Relaxed structures from a DFT study of interstitial H near the interface of Al2O3 on 4H-SiC(0001)

They can include metastable forms and reference structures, such as a clean host or a free molecule. Learned potentials proposed many of the starting structures, and made any amorphous part.

A periodic cell (Al100C150H9O162Si150, charge -1), relaxed in HSE06:
571
Lattice="10.6706 11.0892 0 -11.5242 11.0892 0 0.2194 0.2714 24.2736" pbc="T T T"
C -3.36 11.874 0.13
C 7.736 11.876 0.126
C -0.784 3.075 0.233
C -3.798 3.736 0.215
C -4.627 6.645 0.229
C 0.422 8.197 0.217
C -5.525 9.616 0.19
C 5.571 9.618 0.184
C -1.208 14.16 0.225
C -4.219 14.827 0.217
C -7.252 15.519 0.185
C 3.843 15.516 0.18
C -5.051 17.736 0.229
C -0.003 19.289 0.206
C 0.044 0.083 0.291
C -7.679 7.511 0.29
C 3.42 7.511 0.279
C -2.434 8.9 0.265
C -8.521 10.472 0.275
C 2.575 10.469 0.268
C -0.383 11.169 0.293
C -6.36 12.6 0.325
C 4.735 12.598 0.323
C -2.86 19.992 0.257
C 2.203 2.329 0.376
C 1.281 5.227 0.374
C -1.648 5.97 0.435
C 1.776 13.413 0.371
C 0.852 16.315 0.363
C -2.076 17.06 0.43
Si -2.503 2.512 0.795
Si -6.371 6.182 0.773
Si 4.728 6.185 0.773
Si -4.217 8.391 0.799
Si 6.88 8.394 0.795
Si -5.051 11.344 0.811
Si 6.045 11.344 0.808
Si -2.927 13.6 0.796
Si 5.168 14.35 0.85
Si 0.448 1.833 0.888
Si -3.378 5.439 0.906
Si 1.694 7.009 0.871
Si -7.19 9.204 0.912
Si 3.908 9.204 0.908
Si -10.235 9.892 0.883
Si 0.863 9.889 0.886
Si -2.108 10.671 0.863
Si 8.988 10.673 0.857
Si 0.022 12.918 0.887
Si -5.925 14.353 0.851
Si -3.804 16.531 0.908
Si 1.263 18.096 0.867
Si 2.626 4.048 1.008
Si -1.195 7.691 1
Si -8.045 12.154 0.989
Si 3.051 12.151 0.985
Si 2.196 15.134 1
Si -1.622 18.782 0.99
Si -0.4 4.734 1.062
Si -0.829 15.821 1.052
C -2.504 2.52 2.725
C -6.37 6.223 2.708
C 4.728 6.225 2.712
C -4.198 8.436 2.717
C 6.897 8.437 2.716
C -5.062 11.384 2.729
C 6.034 11.383 2.727
C -2.931 13.608 2.728
C 0.485 1.803 2.781
C -3.372 5.469 2.791
C 1.745 6.967 2.78
C -7.215 9.206 2.783
C 3.882 9.205 2.783
C -10.19 9.923 2.775
C 0.908 9.923 2.78
C -2.081 10.665 2.76
C 9.016 10.666 2.755
C -8.058 12.147 2.832
C 3.038 12.144 2.83
C 0.057 12.889 2.781
C -5.928 14.359 2.756
C 5.168 14.357 2.753
C 2.182 15.111 2.846
C -3.8 16.559 2.793
C 1.314 18.054 2.773
C -1.651 18.793 2.844
C 2.612 4.025 2.854
C -0.384 4.742 2.891
C -1.221 7.705 2.852
C -0.814 15.828 2.883
Si -1.234 1.302 3.393
Si -2.106 4.234 3.433
Si -5.086 4.996 3.387
Si 3.041 5.761 3.423
Si -2.943 7.203 3.41
Si -5.919 7.948 3.358
Si 5.177 7.95 3.364
Si -8.918 8.69 3.41
Si 2.182 8.692 3.419
Si -0.802 9.441 3.424
Si -3.787 10.161 3.38
Si 7.31 10.161 3.377
Si -6.759 10.911 3.417
Si 4.338 10.91 3.418
Si -9.774 11.646 3.419
Si 1.323 11.645 3.423
Si -1.661 12.391 3.397
Si -4.638 13.117 3.368
Si 6.46 13.116 3.364
Si -7.617 13.879 3.438
Si 3.478 13.876 3.434
Si -2.535 15.323 3.433
Si -5.514 16.087 3.393
Si 2.612 16.847 3.412
Si -3.372 18.293 3.408
Si -1.231 20.529 3.416
Si 0.906 3.511 3.465
Si 0.058 6.48 3.469
Si 0.476 14.598 3.461
Si -0.374 17.565 3.46
C -1.227 1.306 5.29
C 0.912 3.515 5.338
C -2.09 4.252 5.316
C -5.078 5.004 5.281
C 3.042 5.751 5.316
C 0.06 6.481 5.344
C -2.939 7.218 5.298
C -5.922 7.956 5.264
C 5.173 7.957 5.276
C -8.912 8.691 5.301
C 2.188 8.695 5.314
C -0.798 9.446 5.311
C -3.788 10.17 5.279
C 7.309 10.168 5.276
C -6.772 10.913 5.3
C 4.326 10.914 5.304
C -9.766 11.649 5.305
C 1.331 11.649 5.311
C -1.657 12.396 5.296
C -4.645 13.127 5.275
C 6.456 13.126 5.269
C -7.625 13.874 5.319
C 3.473 13.872 5.315
C 0.481 14.602 5.334
C -2.522 15.34 5.318
C -5.509 16.095 5.292
C 2.614 16.837 5.302
C -0.373 17.565 5.334
C -3.37 18.306 5.299
C -1.227 20.532 5.302
Si 0.48 1.789 5.936
Si 2.62 4.021 5.943
Si -0.377 4.751 5.947
Si -3.369 5.495 5.917
Si -6.348 6.239 5.914
Si 4.747 6.242 5.935
Si -1.23 7.719 5.933
Si -4.22 8.45 5.914
Si 6.876 8.45 5.92
Si -7.2 9.185 5.917
Si 3.898 9.191 5.937
Si -10.19 9.923 5.928
Si 0.91 9.926 5.944
Si -2.085 10.672 5.924
Si 9.012 10.671 5.916
Si -5.065 11.402 5.913
Si 6.035 11.402 5.91
Si -8.056 12.144 5.925
Si 3.041 12.144 5.93
Si 0.051 12.877 5.941
Si -2.947 13.618 5.928
Si 8.155 13.617 5.921
Si -5.915 14.369 5.922
Si 5.187 14.367 5.911
Si 2.191 15.108 5.933
Si -0.808 15.836 5.944
Si -3.799 16.584 5.925
Si 1.335 18.059 5.941
Si -1.661 18.805 5.926
Si 1.766 6.976 5.96
C 0.488 1.791 7.817
C 2.621 4.022 7.827
C -0.371 4.755 7.827
C -3.355 5.507 7.793
C 4.748 6.249 7.826
C 1.768 6.974 7.846
C -1.227 7.727 7.809
C -4.223 8.456 7.798
C 6.875 8.457 7.805
C -7.205 9.191 7.809
C 3.895 9.203 7.835
C 0.915 9.923 7.828
C -2.085 10.677 7.809
C 9.013 10.676 7.798
C -5.075 11.404 7.795
C 6.031 11.407 7.79
C -8.056 12.149 7.805
C 3.042 12.152 7.811
C 0.057 12.878 7.822
C -2.952 13.624 7.814
C 8.158 13.624 7.803
C -5.912 14.378 7.807
C 5.195 14.378 7.792
C 2.191 15.111 7.812
C -0.806 15.838 7.824
C -3.788 16.594 7.805
C 4.324 17.333 7.797
C 1.335 18.054 7.822
C -1.657 18.81 7.801
C 0.486 21.008 7.809
Si -0.804 3.022 8.432
Si -3.768 3.797 8.437
Si 4.331 4.519 8.448
Si -1.653 6.006 8.442
Si -4.635 6.729 8.438
Si 8.582 8.95 8.435
Si -2.519 8.95 8.439
Si -8.484 10.429 8.446
Si -3.381 11.896 8.44
Si 7.723 11.9 8.435
Si -6.344 12.647 8.422
Si 4.761 12.65 8.414
Si -9.326 13.383 8.446
Si 1.77 13.387 8.445
Si -1.239 14.105 8.437
Si 3.906 15.606 8.419
Si -2.083 17.091 8.443
Si 3.041 18.556 8.445
Si 0.05 19.283 8.445
Si -0.795 22.237 8.431
Si 1.338 5.247 8.47
Si 6.462 6.733 8.457
Si 3.473 7.485 8.486
Si 0.478 8.2 8.47
Si -5.499 9.682 8.45
Si 5.609 9.694 8.466
Si 2.611 10.439 8.48
Si -0.368 11.147 8.452
Si -4.212 14.886 8.454
Si 0.904 16.329 8.457
C -0.808 3.013 10.308
C -3.745 3.824 10.338
C -1.637 6.023 10.311
C -4.631 6.728 10.312
C -2.528 8.96 10.314
C 8.582 8.959 10.309
C -8.485 10.443 10.347
C -0.364 11.133 10.338
C -3.405 11.893 10.333
C 7.713 11.902 10.327
C -6.346 12.662 10.291
C 4.769 12.676 10.274
C 1.774 13.407 10.344
C -1.254 14.09 10.312
C -7.193 15.607 10.344
C 3.911 15.607 10.3
C -2.065 17.107 10.314
C -5.056 17.822 10.337
C 3.03 18.555 10.339
C 0.058 19.273 10.334
C -0.787 22.226 10.311
C 1.34 5.234 10.374
C 3.468 7.501 10.394
C 0.481 8.186 10.364
C -5.512 9.68 10.351
C 5.614 9.707 10.363
C 2.605 10.471 10.393
C -9.317 13.39 10.352
C -4.205 14.911 10.363
C 0.9 16.316 10.361
Si 0.484 1.782 10.893
Si -0.403 4.752 10.94
Si -7.216 9.187 10.946
Si -2.099 10.676 10.912
Si 9.008 10.676 10.899
Si 0.057 12.875 10.904
Si -2.974 13.616 10.893
Si 8.152 13.62 10.893
Si -5.901 14.377 10.922
Si 5.225 14.397 10.87
Si 2.214 15.125 10.935
Si -0.839 15.826 10.943
Si 4.343 17.331 10.922
Si 0.485 20.987 10.947
Si 2.631 4.024 10.953
Si -3.316 5.57 11.015
Si 4.769 6.255 10.958
Si 1.761 6.954 10.989
Si -1.251 7.741 10.964
Si -4.231 8.442 10.982
Si 6.882 8.453 10.994
Si 3.912 9.251 11.003
Si 0.906 9.894 11.011
Si -5.118 11.405 10.971
Si 6 11.441 10.991
Si -8.032 12.17 10.95
Si 3.081 12.221 10.96
Si -3.74 16.656 11.029
Si 1.327 18.031 10.955
Si -1.663 18.83 10.952
H 0.512 1.732 12.367
H 4.758 6.207 12.447
H 0.098 12.837 12.378
H 4.32 17.304 12.409
O -0.515 4.687 12.522
O -2.042 10.739 12.543
O 9.091 10.737 12.533
O -3.118 13.575 12.548
O 5.277 14.399 12.52
O -0.974 15.728 12.522
O 2.785 4.008 12.638
O -3.151 5.761 12.633
O 1.811 6.874 12.647
O -1.405 7.895 12.613
O -4.232 8.31 12.579
O 6.931 8.303 12.588
O -7.329 9.281 12.594
O 3.901 9.462 12.615
O -5.339 11.466 12.604
O 5.813 11.582 12.626
O -7.892 12.251 12.627
O 3.272 12.415 12.61
O 8.067 13.54 12.553
O -5.916 14.279 12.594
O 2.403 15.17 12.603
O 1.4 17.987 12.614
O -1.77 18.994 12.604
O 0.471 20.782 12.589
O 0.834 9.636 12.656
O -3.539 16.813 12.656
Al -3.056 7.417 13.543
Al -6.84 10.84 13.48
Al 4.305 10.97 13.53
Al -7.49 13.968 13.549
Al 3.769 14.117 13.509
Al -3.41 18.513 13.549
Al -2.194 15.126 13.643
Al -1.651 4.081 13.701
Al -0.995 9.357 13.732
Al -4.621 13.418 13.734
Al 1.586 19.575 13.664
Al -1.366 20.523 13.679
Al 1.813 8.341 13.819
Al -1.956 12.055 13.798
Al 9.155 12.124 13.755
Al 6.556 13.489 13.75
Al 2.116 16.505 13.923
Al 2.547 5.334 13.984
O -0.713 2.593 14.136
O -1.233 13.645 14.126
O 10.48 11.101 14.414
O -0.661 11.005 14.467
O -3.255 3.792 14.568
O -2.506 8.906 14.615
O -8.37 10.111 14.596
O -3.575 12.089 14.603
O 7.583 12.113 14.63
O -6.396 12.983 14.624
O -3.809 14.836 14.589
O -2.818 19.98 14.614
O 2.536 9.832 14.678
O 4.982 13.367 14.668
O 3.515 15.542 14.701
O 2.435 18.172 14.711
O 3.938 4.332 14.751
O 2.785 6.961 14.786
O 0.288 8.525 14.832
H 3.433 11.802 14.759
O 0.056 19.877 14.767
Al -10.012 10.982 14.881
Al 1.072 10.988 14.896
O -9.486 12.693 14.926
O 1.438 12.69 14.927
O 0.826 15.607 14.941
O 1.276 4.474 15.009
O -1.759 16.238 15.048
Al 0.727 2.731 15.107
O -1.283 5.223 15.075
O -5.946 10.436 15.135
O 5.202 10.382 15.141
Al 0.216 13.869 15.071
O -3.473 6.786 15.241
O -3.87 17.889 15.235
Al -3.112 5.119 15.732
Al -3.55 16.203 15.713
Al -4.417 11.151 15.783
Al 6.698 11.162 15.783
Al 0.162 5.441 16.025
Al 3.795 9.569 16.044
Al 4.272 12.383 16.032
Al -0.293 16.539 15.972
Al -7.279 9.579 16.057
Al -2.976 8.346 16.228
Al -6.796 12.428 16.244
Al -3.371 19.459 16.218
Al -7.086 15.438 16.442
Al 4.04 15.416 16.374
Al 2.844 7.108 16.54
Al 2.408 18.213 16.47
O -10.521 10.627 16.633
O 0.563 10.569 16.636
O 0.531 17.953 16.591
Al -0.055 19.681 16.596
O -0.156 2.332 16.658
O 0.987 6.808 16.75
Al 0.351 8.535 16.671
O -0.631 13.447 16.652
O 4.529 7.941 16.799
O -6.574 7.98 16.818
O -8.795 8.844 16.845
O -5.307 15.434 16.777
O 5.818 15.432 16.758
O -3.741 9.992 16.913
O 7.391 9.993 16.905
O -5.134 12.444 16.892
O 5.92 12.398 16.877
O 2.305 8.794 16.954
O -7.623 11.076 17.03
O 3.606 13.794 17.036
O 3.491 11.039 17.074
O -7.482 13.817 17.147
O -1.432 8.385 17.186
O 2.829 16.583 17.238
O -1.817 19.522 17.152
O -2.199 5.042 17.331
O 3.262 5.477 17.303
O -2.632 16.145 17.319
Al -0.209 11.971 17.521
Al 0.233 0.891 17.577
O -0.074 15.758 17.624
O 0.338 4.625 17.664
O -3.825 7.416 17.719
Al -4.69 14.006 17.701
Al 6.381 13.957 17.657
O -4.237 18.518 17.709
Al -1.086 3.521 17.764
Al -1.498 14.638 17.771
Al -9.174 10.398 17.858
Al 1.93 10.396 17.858
O -3.014 13.705 18.108
O 8.075 13.664 18.074
Al -5.482 7.754 18.2
Al 5.619 7.75 18.184
O 1.391 12.15 18.342
Al 1.855 5.149 18.421
Al -2.456 6.462 18.36
O -9.681 12.14 18.386
Al 1.471 16.204 18.393
Al -2.886 17.555 18.358
O -1.459 11.214 18.541
Al 2.857 13.135 18.481
O 9.666 11.183 18.568
Al -8.264 13.173 18.591
O 0.15 20.126 18.635
O 0.543 9.013 18.655
Al -3.977 10.291 18.694
Al 7.098 10.278 18.677
O 5.523 9.443 18.879
O -5.555 9.452 18.898
Al -1.22 9.029 19.004
Al -1.636 20.152 18.973
O 2.357 3.522 19.217
O 1.963 14.587 19.162
O -0.501 2.588 19.261
O -8.388 9.942 19.344
O -0.918 13.717 19.271
O 5.723 14.514 19.346
O -1.295 7.21 19.45
O 2.642 9.997 19.407
Al -2.379 12.538 19.404
Al 8.701 12.509 19.4
O -5.371 14.527 19.371
O -1.715 18.319 19.424
O -5.752 6.432 19.509
O 5.36 6.433 19.509
O -6.938 12.252 19.496
O 4.153 12.26 19.475
O -2.917 9.286 19.636
O 8.178 9.287 19.619
Al 4.279 10.452 19.638
O -4.168 11.88 19.562
O 6.929 11.864 19.553
O 1.679 6.401 19.703
Al -6.79 10.446 19.673
O 1.275 17.476 19.663
O -2.981 5.495 19.768
Al 1.764 8.39 19.844
O -3.393 16.587 19.767
Al 1.344 19.478 19.844
Al -4.634 5.08 19.924
Al -5.048 16.184 19.944
Al 0.983 2.822 20.126
Al 0.598 13.894 20.091
Al 5.469 13.114 20.445
Al -5.613 13.119 20.463
O -7.753 8.078 20.646
O 3.372 8.099 20.6
Al -1.691 6.264 20.938
Al -2.094 17.367 20.922
Al -6.671 6.856 21.049
Al 4.427 6.868 21.044
O -0.897 9.676 20.985
O 1.082 12.431 21.044
O -1.327 20.763 20.976
O -10.021 12.444 21.053
O 0.667 4.161 21.212
O -1.923 12.217 21.209
O 9.171 12.212 21.208
O 0.283 15.232 21.196
Al 1.495 5.792 21.438
Al -2.591 9.171 21.433
Al 8.503 9.172 21.414
O -6.598 10.292 21.437
O 4.503 10.303 21.416
Al 1.088 16.872 21.411
O 1.362 9.031 21.543
Al -0.38 11.337 21.503
Al 10.714 11.332 21.503
O 0.932 20.187 21.524
O 3.422 5.458 21.614
O -7.109 13.629 21.619
O 3.991 13.623 21.617
O 2.998 16.533 21.608
O -2.828 7.382 21.732
O -0.49 17.92 21.72
O -3.24 18.471 21.724
O -4.667 5.123 21.775
O -0.098 6.81 21.756
O 5.724 7.852 21.85
O -4.324 13.414 21.799
O 6.763 13.408 21.789
O -5.072 16.219 21.785
O -5.384 7.847 21.855
O -1.868 4.675 22.025
Al -8.081 9.314 22.048
Al 3.023 9.316 22.023
O -3.847 10.337 21.987
O 7.251 10.336 21.981
O -2.265 15.767 22.015
Al -8.554 12.525 22.137
Al 2.552 12.516 22.122
Al -3.279 12.012 22.387
Al 7.812 12.011 22.382
Al -3.458 3.936 22.518
Al -0.023 8.5 22.538
Al -5.366 9.565 22.5
Al 5.728 9.574 22.487
Al -3.859 15.034 22.522
Al -0.445 19.607 22.52
Al -4.228 6.759 22.573
Al -7.583 15.143 22.627
Al 3.516 15.132 22.622
Al -4.643 17.859 22.573
Al -0.27 4.216 22.75
Al -0.67 15.282 22.73
O 2.757 10.95 23.041
O -8.338 10.959 23.049
O 3.548 8.073 23.144
O -1.749 9.132 23.144
O -2.175 20.228 23.135
O 2.608 2.811 23.196
O 1.226 5.254 23.237
O -7.557 8.071 23.159
O -11.14 11.445 23.152
O -0.047 11.439 23.154
O 2.182 13.887 23.191
O 0.798 16.344 23.224
H -6.167 12.867 23.506
H 4.929 12.865 23.503
H -1.373 6.292 23.621
H -1.804 17.374 23.615
